Relaxed surfaces of HfSeTe (P63mc)

Miller indices refer to the conventional cell with roughly a = 3.9 Å, c = 13.1 Å. A slab's termination, or an adsorbate's site, needn't be the most stable one. Unless it was free, the lattice is the bulk crystal's, which may come from another functional.

A (0001) slab (2 Hf, 2 Se and 2 Te atoms), relaxed in r2SCAN+rVV10 with the first 2 atoms held:
6
Lattice="3.8682 0 0 -1.9341 3.3499 0 0 0 24.9069" pbc="T T F"
Te 0 2.233 10.788
Se 0 0 14.119
Se 0 0 7.5
Hf 1.934 1.117 8.96
Hf 0 2.233 15.581
Te 1.934 1.117 17.409
